Relaxed structures from a DFT study of AlH3Cl adsorbed on Al/Sc-terminated Al3Sc(111)

They can include metastable forms and reference structures, such as a clean host or a free molecule. Learned potentials proposed many of the starting structures, and made any amorphous part.

A slab (Al49ClH3Sc16), relaxed in rev-vdW-DF2 with the first 32 atoms held:
69
Lattice="11.5808 0 0 -5.7904 10.0292 0 0 0 25" pbc="T T F"
Sc 0 0 6
Al 2.895 0 6
Sc 5.79 0 6
Al 8.686 0 6
Al -1.448 2.507 6
Al 1.448 2.507 6
Al 4.343 2.507 6
Al 7.238 2.507 6
Sc -2.895 5.015 6
Al 0 5.015 6
Sc 2.895 5.015 6
Al 5.79 5.015 6
Al -4.343 7.522 6
Al -1.448 7.522 6
Al 1.448 7.522 6
Al 4.343 7.522 6
Al 1.448 0.836 8.364
Al 4.343 0.836 8.364
Al 7.238 0.836 8.364
Al 10.133 0.836 8.364
Sc 0 3.343 8.364
Al 2.895 3.343 8.364
Sc 5.79 3.343 8.364
Al 8.686 3.343 8.364
Al -1.448 5.85 8.364
Al 1.448 5.85 8.364
Al 4.343 5.85 8.364
Al 7.238 5.85 8.364
Sc -2.895 8.358 8.364
Al 0 8.358 8.364
Sc 2.895 8.358 8.364
Al 5.79 8.358 8.364
Al -0.021 1.684 10.739
Sc 8.678 1.669 10.719
Al 1.424 4.186 10.744
Sc -0.005 6.688 10.72
Sc 5.784 6.688 10.724
Al -4.356 9.182 10.733
Al -1.453 9.179 10.741
Al 5.786 1.697 10.754
Al -1.422 4.162 10.773
Al 4.358 4.169 10.754
Al 7.196 4.159 10.778
Al -2.899 6.725 10.778
Al 2.893 6.723 10.762
Al 1.468 9.182 10.755
Al 4.3 9.173 10.755
Sc 2.874 1.664 10.855
Sc 5.799 0.005 13.06
Sc 2.901 5.029 13.052
Sc 8.682 5.015 13.054
Sc 5.776 10.024 13.056
Al -1.445 2.526 13.203
Al 4.436 2.57 13.16
Al -0.005 5.004 13.217
Al -4.329 7.528 13.203
Al -1.451 7.52 13.22
Al 1.468 7.545 13.242
Al 2.884 9.997 13.235
Al 7.237 2.522 13.262
Al 1.374 2.557 13.289
Al 5.792 5.006 13.259
Al 4.313 7.531 13.255
Al -2.902 9.937 13.257
H 3.071 0.272 14.986
H 1.754 2.477 15.029
H 0.104 0.068 15.067
Al 1.512 0.834 15.495
Cl 1.618 0.82 17.611

A slab (Al49ClH3Sc16), relaxed in rev-vdW-DF2 with the first 32 atoms held:
69
Lattice="11.5808 0 0 -5.7904 10.0292 0 0 0 25" pbc="T T F"
Sc 0 0 6
Al 2.895 0 6
Sc 5.79 0 6
Al 8.686 0 6
Al -1.448 2.507 6
Al 1.448 2.507 6
Al 4.343 2.507 6
Al 7.238 2.507 6
Sc -2.895 5.015 6
Al 0 5.015 6
Sc 2.895 5.015 6
Al 5.79 5.015 6
Al -4.343 7.522 6
Al -1.448 7.522 6
Al 1.448 7.522 6
Al 4.343 7.522 6
Al 1.448 0.836 8.364
Al 4.343 0.836 8.364
Al 7.238 0.836 8.364
Al 10.133 0.836 8.364
Sc 0 3.343 8.364
Al 2.895 3.343 8.364
Sc 5.79 3.343 8.364
Al 8.686 3.343 8.364
Al -1.448 5.85 8.364
Al 1.448 5.85 8.364
Al 4.343 5.85 8.364
Al 7.238 5.85 8.364
Sc -2.895 8.358 8.364
Al 0 8.358 8.364
Sc 2.895 8.358 8.364
Al 5.79 8.358 8.364
Sc 8.681 1.675 10.715
Al 1.416 4.184 10.744
Al -2.887 6.695 10.74
Sc -0.004 6.688 10.726
Al 2.884 6.714 10.73
Sc 5.785 6.677 10.706
Al -0.019 1.666 10.762
Sc 2.873 1.694 10.784
Al 5.784 1.708 10.765
Al -1.417 4.157 10.767
Al 4.36 4.173 10.752
Al 7.204 4.162 10.768
Al -4.322 9.173 10.803
Al -1.468 9.182 10.758
Al 1.475 9.182 10.77
Al 4.319 9.171 10.788
Sc -2.889 5.014 13.046
Sc 2.902 5.039 13.03
Sc 5.792 0.004 13.064
Sc 5.795 9.984 13.148
Al -1.432 2.528 13.205
Al 4.398 2.546 13.207
Al 0.002 4.999 13.225
Al 5.791 5.013 13.224
Al -4.277 7.479 13.19
Al 4.265 7.516 13.198
Al -2.865 9.964 13.183
Al 2.859 10.014 13.23
Al 7.232 2.527 13.266
Al -1.447 7.523 13.251
Al 1.458 7.552 13.256
Al 1.42 2.587 13.352
H 5.783 8.184 14.071
H 1.734 2.38 15.132
H -0.029 0.298 15.16
Al 1.585 0.677 15.371
Cl 2.381 0.157 17.263

A slab (Al49ClH3Sc16), relaxed in rev-vdW-DF2 with the first 32 atoms held:
69
Lattice="11.5808 0 0 -5.7904 10.0292 0 0 0 25" pbc="T T F"
Sc 0 0 6
Al 2.895 0 6
Sc 5.79 0 6
Al 8.686 0 6
Al -1.448 2.507 6
Al 1.448 2.507 6
Al 4.343 2.507 6
Al 7.238 2.507 6
Sc -2.895 5.015 6
Al 0 5.015 6
Sc 2.895 5.015 6
Al 5.79 5.015 6
Al -4.343 7.522 6
Al -1.448 7.522 6
Al 1.448 7.522 6
Al 4.343 7.522 6
Al 1.448 0.836 8.364
Al 4.343 0.836 8.364
Al 7.238 0.836 8.364
Al 10.133 0.836 8.364
Sc 0 3.343 8.364
Al 2.895 3.343 8.364
Sc 5.79 3.343 8.364
Al 8.686 3.343 8.364
Al -1.448 5.85 8.364
Al 1.448 5.85 8.364
Al 4.343 5.85 8.364
Al 7.238 5.85 8.364
Sc -2.895 8.358 8.364
Al 0 8.358 8.364
Sc 2.895 8.358 8.364
Al 5.79 8.358 8.364
Sc 2.887 1.68 10.715
Sc 8.687 1.68 10.72
Al -2.916 6.699 10.731
Sc -0.003 6.702 10.735
Al 2.909 6.698 10.734
Sc 5.787 6.681 10.719
Al -0.002 1.714 10.772
Al 5.786 1.675 10.782
Al -1.424 4.176 10.769
Al 1.414 4.171 10.772
Al 4.367 4.161 10.766
Al 7.202 4.157 10.773
Al -4.32 9.178 10.776
Al -1.483 9.187 10.786
Al 1.469 9.191 10.774
Al 4.305 9.175 10.784
Sc -0.004 0.014 13.061
Sc 2.9 5.021 13.059
Sc 8.674 5.022 13.054
Al -1.584 7.511 13.144
Al 1.589 7.53 13.143
Al 4.352 2.538 13.213
Al 7.229 2.532 13.235
Al -0.011 5.036 13.24
Al -2.932 10.027 13.232
Sc -0.003 9.998 13.155
Al 2.915 10.015 13.241
Al -1.427 2.544 13.266
Al 1.425 2.534 13.267
Al 5.782 4.981 13.251
Al -4.351 7.548 13.258
Al 4.359 7.533 13.271
H -0.096 8.243 14.216
H 5.807 0.386 15.156
Al -0.198 8.945 15.899
H -1.567 8.635 16.626
Cl 1.589 8.192 16.793

A slab (Al49ClH3Sc16), relaxed in rev-vdW-DF2 with the first 32 atoms held:
69
Lattice="11.5808 0 0 -5.7904 10.0292 0 0 0 25" pbc="T T F"
Sc 0 0 6
Al 2.895 0 6
Sc 5.79 0 6
Al 8.686 0 6
Al -1.448 2.507 6
Al 1.448 2.507 6
Al 4.343 2.507 6
Al 7.238 2.507 6
Sc -2.895 5.015 6
Al 0 5.015 6
Sc 2.895 5.015 6
Al 5.79 5.015 6
Al -4.343 7.522 6
Al -1.448 7.522 6
Al 1.448 7.522 6
Al 4.343 7.522 6
Al 1.448 0.836 8.364
Al 4.343 0.836 8.364
Al 7.238 0.836 8.364
Al 10.133 0.836 8.364
Sc 0 3.343 8.364
Al 2.895 3.343 8.364
Sc 5.79 3.343 8.364
Al 8.686 3.343 8.364
Al -1.448 5.85 8.364
Al 1.448 5.85 8.364
Al 4.343 5.85 8.364
Al 7.238 5.85 8.364
Sc -2.895 8.358 8.364
Al 0 8.358 8.364
Sc 2.895 8.358 8.364
Al 5.79 8.358 8.364
Sc 2.893 1.675 10.72
Sc 8.682 1.677 10.717
Al -2.888 6.705 10.744
Sc -0.004 6.691 10.716
Al 2.881 6.71 10.747
Al -0.003 1.706 10.767
Al 5.787 1.713 10.776
Al -1.423 4.167 10.75
Al 1.411 4.162 10.757
Al 4.363 4.169 10.751
Al 7.209 4.168 10.752
Al -4.347 9.213 10.753
Al -1.485 9.175 10.776
Al 1.478 9.175 10.773
Al 4.331 9.207 10.759
Sc 5.787 6.705 10.854
Sc 2.891 5.002 13.039
Sc 8.684 5.003 13.045
Sc -0.002 10.024 13.054
Sc -0.003 0.036 13.161
Al -1.433 2.565 13.188
Al 1.434 2.559 13.203
Al 5.782 4.891 13.171
Al -0.007 4.994 13.241
Al -1.455 7.517 13.229
Al 1.459 7.522 13.227
Al -2.877 9.999 13.176
Al 2.862 10.001 13.18
Al 4.352 2.504 13.258
Al 7.228 2.494 13.265
Al 4.277 7.548 13.298
Al -4.283 7.563 13.276
H 7.124 7.237 15.065
H 4.473 7.258 15.094
Cl -5.777 10.025 15.8
Al 5.81 7.81 15.936
H 5.829 7.31 17.438

A slab (Al49ClH3Sc16), relaxed in rev-vdW-DF2 with the first 32 atoms held:
69
Lattice="11.5808 0 0 -5.7904 10.0292 0 0 0 25" pbc="T T F"
Sc 0 0 6
Al 2.895 0 6
Sc 5.79 0 6
Al 8.686 0 6
Al -1.448 2.507 6
Al 1.448 2.507 6
Al 4.343 2.507 6
Al 7.238 2.507 6
Sc -2.895 5.015 6
Al 0 5.015 6
Sc 2.895 5.015 6
Al 5.79 5.015 6
Al -4.343 7.522 6
Al -1.448 7.522 6
Al 1.448 7.522 6
Al 4.343 7.522 6
Al 1.448 0.836 8.364
Al 4.343 0.836 8.364
Al 7.238 0.836 8.364
Al 10.133 0.836 8.364
Sc 0 3.343 8.364
Al 2.895 3.343 8.364
Sc 5.79 3.343 8.364
Al 8.686 3.343 8.364
Al -1.448 5.85 8.364
Al 1.448 5.85 8.364
Al 4.343 5.85 8.364
Al 7.238 5.85 8.364
Sc -2.895 8.358 8.364
Al 0 8.358 8.364
Sc 2.895 8.358 8.364
Al 5.79 8.358 8.364
Al -0.034 1.658 10.741
Al 5.81 1.652 10.718
Sc 8.671 1.666 10.706
Al 1.442 4.215 10.741
Sc -0.002 6.702 10.705
Sc 5.787 6.688 10.683
Al -1.421 9.186 10.717
Sc 2.892 1.673 10.803
Al -1.41 4.157 10.767
Al 4.354 4.196 10.754
Al 7.203 4.157 10.771
Al -2.893 6.728 10.771
Al 2.897 6.701 10.816
Al -4.353 9.175 10.754
Al 1.473 9.178 10.79
Al 4.331 9.184 10.816
Al 1.117 2.698 12.975
Sc -2.873 5.001 13.035
Sc 5.751 0.022 13.122
Al 4.593 2.624 13.056
Al -2.87 9.752 13.054
Sc 0.1 0.023 13.18
Sc 2.925 4.916 13.18
Al 5.866 5.067 13.22
Al 7.229 7.429 13.22
Al 7.283 2.511 13.27
Al 10.049 2.483 13.27
Al -0.022 5.099 13.27
Al -1.428 7.48 13.27
Al 1.484 7.534 13.264
Al 4.342 7.523 13.265
Al 2.903 9.992 13.264
H 4.06 0.992 14.275
H 1.831 0.087 14.43
H 3.732 3.382 14.433
Al 2.538 1.871 14.895
Cl 2.582 1.843 17.012

A slab (Al49ClH3Sc16), relaxed in rev-vdW-DF2 with the first 32 atoms held:
69
Lattice="11.5808 0 0 -5.7904 10.0292 0 0 0 25" pbc="T T F"
Sc 0 0 6
Al 2.895 0 6
Sc 5.79 0 6
Al 8.686 0 6
Al -1.448 2.507 6
Al 1.448 2.507 6
Al 4.343 2.507 6
Al 7.238 2.507 6
Sc -2.895 5.015 6
Al 0 5.015 6
Sc 2.895 5.015 6
Al 5.79 5.015 6
Al -4.343 7.522 6
Al -1.448 7.522 6
Al 1.448 7.522 6
Al 4.343 7.522 6
Al 1.448 0.836 8.364
Al 4.343 0.836 8.364
Al 7.238 0.836 8.364
Al 10.133 0.836 8.364
Sc 0 3.343 8.364
Al 2.895 3.343 8.364
Sc 5.79 3.343 8.364
Al 8.686 3.343 8.364
Al -1.448 5.85 8.364
Al 1.448 5.85 8.364
Al 4.343 5.85 8.364
Al 7.238 5.85 8.364
Sc -2.895 8.358 8.364
Al 0 8.358 8.364
Sc 2.895 8.358 8.364
Al 5.79 8.358 8.364
Sc 2.883 1.677 10.719
Sc 8.683 1.667 10.72
Al 4.339 4.163 10.734
Sc 0.006 6.691 10.716
Sc 5.798 6.683 10.736
Al -4.333 9.209 10.727
Al -0.01 1.718 10.774
Al 5.785 1.711 10.779
Al -1.452 4.184 10.779
Al 1.406 4.165 10.774
Al 7.213 4.159 10.779
Al -2.89 6.721 10.786
Al 2.9 6.72 10.774
Al -1.482 9.178 10.779
Al 1.476 9.178 10.766
Al 4.315 9.174 10.772
Sc 0.006 0.006 13.054
Al 5.72 4.895 13.144
Sc 2.894 5.008 13.057
Al -4.289 7.644 13.136
Sc 0.012 10.026 13.059
Al -1.421 2.513 13.226
Al 0.008 4.99 13.221
Sc 8.656 5.034 13.159
Al 1.423 2.523 13.268
Al 4.35 2.497 13.257
Al 7.216 2.489 13.258
Al 1.484 7.538 13.258
Al 4.365 7.515 13.252
Al -1.428 7.55 13.253
Al -2.882 10.023 13.258
Al 2.901 9.995 13.261
H 7.192 6.007 14.222
H -2.57 4.81 15.16
Al 7.842 5.727 15.903
H -3.324 7.064 16.637
Cl 6.296 4.551 16.792
